Relaxed structures from a DFT study of TaCl5 adsorbed on bare Rh(111)

They can include metastable forms and reference structures, such as a clean host or a free molecule. Learned potentials proposed many of the starting structures, and made any amorphous part.

A slab (Cl5Rh64Ta), relaxed in r2SCAN+rVV10 with the first 32 atoms held:
70
Lattice="10.7142 0 0 -5.3571 9.2788 0 0 0 27" pbc="T T F"
Rh 0 1.546 5
Rh 2.679 1.546 5
Rh 5.357 1.546 5
Rh 8.036 1.546 5
Rh -1.339 3.866 5
Rh 1.339 3.866 5
Rh 4.018 3.866 5
Rh 6.696 3.866 5
Rh -2.679 6.186 5
Rh 0 6.186 5
Rh 2.679 6.186 5
Rh 5.357 6.186 5
Rh -4.018 8.506 5
Rh -1.339 8.506 5
Rh 1.339 8.506 5
Rh 4.018 8.506 5
Rh 1.339 0.773 7.187
Rh 4.018 0.773 7.187
Rh 6.696 0.773 7.187
Rh 9.375 0.773 7.187
Rh 0 3.093 7.187
Rh 2.679 3.093 7.187
Rh 5.357 3.093 7.187
Rh 8.036 3.093 7.187
Rh -1.339 5.413 7.187
Rh 1.339 5.413 7.187
Rh 4.018 5.413 7.187
Rh 6.696 5.413 7.187
Rh -2.679 7.732 7.187
Rh 0 7.732 7.187
Rh 2.679 7.732 7.187
Rh 5.357 7.732 7.187
Rh -0.002 0.004 9.333
Rh 5.363 0.004 9.301
Rh -1.339 2.327 9.332
Rh 4.01 2.312 9.334
Rh 2.673 4.643 9.323
Rh 5.357 4.644 9.325
Rh 8.03 4.643 9.335
Rh 1.324 6.96 9.332
Rh 4.022 6.963 9.327
Rh -2.692 9.271 9.341
Rh 2.667 9.275 9.338
Rh 1.354 2.312 9.361
Rh 6.667 2.312 9.367
Rh -0.009 4.666 9.361
Rh -4.009 6.977 9.385
Rh -1.362 6.96 9.354
Rh -0.032 1.565 11.479
Rh 2.651 1.6 11.521
Rh 5.354 1.552 11.545
Rh 8.03 1.55 11.488
Rh -1.346 3.854 11.476
Rh 1.331 3.874 11.483
Rh 4.008 3.9 11.477
Rh 6.688 3.858 11.473
Rh 2.691 6.185 11.471
Rh 5.316 6.182 11.474
Rh -1.326 8.489 11.452
Rh 1.354 8.512 11.477
Rh 3.996 8.512 11.479
Rh 0.031 6.171 11.562
Rh -2.703 6.164 11.662
Rh -4.06 8.522 11.667
Cl 3.943 1.176 13.599
Ta -2.226 7.962 13.706
Cl 0.075 6.964 13.813
Cl -3.035 5.726 14.003
Cl -4.459 8.832 13.993
Cl -1.856 8.284 16.01

A slab (Cl5Rh64Ta), relaxed in r2SCAN+rVV10 with the first 32 atoms held:
70
Lattice="10.7142 0 0 -5.3571 9.2788 0 0 0 27" pbc="T T F"
Rh 0 1.546 5
Rh 2.679 1.546 5
Rh 5.357 1.546 5
Rh 8.036 1.546 5
Rh -1.339 3.866 5
Rh 1.339 3.866 5
Rh 4.018 3.866 5
Rh 6.696 3.866 5
Rh -2.679 6.186 5
Rh 0 6.186 5
Rh 2.679 6.186 5
Rh 5.357 6.186 5
Rh -4.018 8.506 5
Rh -1.339 8.506 5
Rh 1.339 8.506 5
Rh 4.018 8.506 5
Rh 1.339 0.773 7.187
Rh 4.018 0.773 7.187
Rh 6.696 0.773 7.187
Rh 9.375 0.773 7.187
Rh 0 3.093 7.187
Rh 2.679 3.093 7.187
Rh 5.357 3.093 7.187
Rh 8.036 3.093 7.187
Rh -1.339 5.413 7.187
Rh 1.339 5.413 7.187
Rh 4.018 5.413 7.187
Rh 6.696 5.413 7.187
Rh -2.679 7.732 7.187
Rh 0 7.732 7.187
Rh 2.679 7.732 7.187
Rh 5.357 7.732 7.187
Rh 0.01 -0.001 9.339
Rh 5.352 0.009 9.313
Rh -1.343 2.325 9.323
Rh 1.337 2.317 9.332
Rh 0.001 4.649 9.343
Rh 2.674 4.632 9.329
Rh 5.349 4.639 9.332
Rh 8.027 4.652 9.339
Rh -1.349 6.962 9.315
Rh 4.017 6.96 9.329
Rh 2.675 9.276 9.325
Rh 2.664 0.008 9.376
Rh 4.006 2.302 9.379
Rh 6.673 2.313 9.351
Rh -4.007 6.964 9.366
Rh 1.319 6.958 9.353
Rh -0.042 1.566 11.472
Rh 8.045 1.553 11.473
Rh -1.352 3.844 11.467
Rh 1.325 3.889 11.477
Rh 4.01 3.897 11.484
Rh 6.689 3.867 11.477
Rh -2.682 6.165 11.53
Rh 2.671 6.187 11.481
Rh 5.328 6.17 11.479
Rh -1.305 8.513 11.472
Rh 1.358 8.502 11.475
Rh 3.993 8.51 11.476
Rh 2.657 1.587 11.641
Rh 5.388 1.551 11.564
Rh -0.013 6.21 11.559
Rh -4.06 8.496 11.631
Cl -1.457 6.524 13.639
Ta -2.214 9.067 13.695
Cl 5.321 0.995 13.868
Cl 2.183 1.989 13.96
Cl -4.454 8.179 13.963
Cl -1.84 8.744 15.992

A slab (Cl5Rh64Ta), relaxed in rev-vdW-DF2 with the first 32 atoms held:
70
Lattice="10.7806 0 0 -5.3903 9.3363 0 0 0 27.1674" pbc="T T F"
Rh 0 1.556 5.031
Rh 2.696 1.556 5.031
Rh 5.39 1.556 5.031
Rh 8.086 1.556 5.031
Rh -1.347 3.89 5.031
Rh 1.347 3.89 5.031
Rh 4.043 3.89 5.031
Rh 6.737 3.89 5.031
Rh -2.696 6.224 5.031
Rh 0 6.224 5.031
Rh 2.696 6.224 5.031
Rh 5.39 6.224 5.031
Rh -4.043 8.559 5.031
Rh -1.347 8.559 5.031
Rh 1.347 8.559 5.031
Rh 4.043 8.559 5.031
Rh 1.347 0.778 7.232
Rh 4.043 0.778 7.232
Rh 6.737 0.778 7.232
Rh 9.433 0.778 7.232
Rh 0 3.112 7.232
Rh 2.696 3.112 7.232
Rh 5.39 3.112 7.232
Rh 8.086 3.112 7.232
Rh -1.347 5.447 7.232
Rh 1.347 5.447 7.232
Rh 4.043 5.447 7.232
Rh 6.738 5.447 7.232
Rh -2.696 7.78 7.232
Rh 0 7.78 7.232
Rh 2.696 7.78 7.232
Rh 5.39 7.78 7.232
Rh 2.686 0.023 9.417
Rh 5.384 0.004 9.384
Rh 8.085 0.005 9.386
Rh 10.773 0.005 9.399
Rh 1.331 2.329 9.395
Rh 4.029 2.338 9.391
Rh 6.741 2.338 9.387
Rh -0.014 4.663 9.394
Rh 2.704 4.678 9.359
Rh 5.369 4.656 9.423
Rh 8.08 4.668 9.396
Rh -1.337 6.992 9.416
Rh 1.339 6.997 9.395
Rh 4.015 6.994 9.425
Rh 6.732 7.003 9.392
Rh -1.335 2.349 9.454
Rh 5.409 1.545 11.543
Rh 1.346 3.894 11.483
Rh -2.724 6.239 11.549
Rh -4.049 8.54 11.549
Rh 1.339 8.591 11.546
Rh 4.037 8.558 11.545
Rh 2.722 1.522 11.598
Rh 8.052 1.548 11.551
Rh 4.05 3.888 11.597
Rh 6.725 3.891 11.553
Rh 2.687 6.241 11.613
Rh 5.383 6.228 11.563
Rh -0.03 6.275 11.595
Rh -1.358 8.562 11.553
Rh -0.015 1.536 11.73
Rh -1.384 3.901 11.748
Cl 3.017 2.776 13.707
Cl 1.245 5.944 13.695
Ta 0.506 3.444 13.771
Cl -0.019 1.137 14.116
Cl -1.749 4.17 14.116
Cl 0.966 3.722 16.073

A slab (Cl5Rh64Ta), relaxed in vdW-DF2 with the first 32 atoms held:
70
Lattice="11.1738 0 0 -5.5869 9.6768 0 0 0 28.1583" pbc="T T F"
Rh 0 1.612 5.215
Rh 2.794 1.612 5.215
Rh 5.587 1.612 5.215
Rh 8.381 1.612 5.215
Rh -1.396 4.032 5.215
Rh 1.396 4.032 5.215
Rh 4.19 4.032 5.215
Rh 6.983 4.032 5.215
Rh -2.794 6.451 5.215
Rh 0 6.451 5.215
Rh 2.794 6.451 5.215
Rh 5.587 6.451 5.215
Rh -4.19 8.871 5.215
Rh -1.396 8.871 5.215
Rh 1.396 8.871 5.215
Rh 4.19 8.871 5.215
Rh 1.396 0.806 7.495
Rh 4.19 0.806 7.495
Rh 6.983 0.806 7.495
Rh 9.777 0.806 7.495
Rh 0 3.226 7.495
Rh 2.794 3.226 7.495
Rh 5.587 3.226 7.495
Rh 8.381 3.226 7.495
Rh -1.396 5.645 7.495
Rh 1.396 5.645 7.495
Rh 4.19 5.645 7.495
Rh 6.983 5.645 7.495
Rh -2.794 8.064 7.495
Rh 0 8.064 7.495
Rh 2.794 8.064 7.495
Rh 5.587 8.064 7.495
Rh 0.002 0.006 9.731
Rh 5.578 0.001 9.719
Rh 8.382 0.005 9.718
Rh 4.17 2.421 9.731
Rh 6.988 2.425 9.719
Rh -2.793 4.844 9.729
Rh 2.789 4.839 9.7
Rh 5.578 4.834 9.728
Rh 1.383 7.247 9.735
Rh -4.178 7.268 9.727
Rh 4.176 7.258 9.729
Rh 2.789 0.033 9.773
Rh -1.385 2.43 9.782
Rh 1.368 2.418 9.766
Rh -0.019 4.82 9.77
Rh -1.374 7.243 9.775
Rh 5.596 1.609 11.959
Rh 8.326 1.593 11.95
Rh 1.383 4.029 12.002
Rh 6.945 4.041 11.956
Rh 4.196 4.054 11.955
Rh -2.828 6.469 11.967
Rh 2.812 6.459 11.962
Rh 5.578 6.456 11.969
Rh 4.176 8.847 11.95
Rh -4.196 8.851 11.964
Rh -1.397 8.88 11.978
Rh 1.393 8.89 11.962
Rh 2.825 1.607 12.064
Rh 0.003 6.492 12.053
Rh -0.034 1.588 12.161
Rh -1.447 4.035 12.178
Ta 0.366 3.458 14.35
Cl 2.734 2.447 14.436
Cl 0.663 6.021 14.43
Cl -0.346 1.093 14.609
Cl -2.045 4.016 14.611
Cl 0.732 3.68 16.709
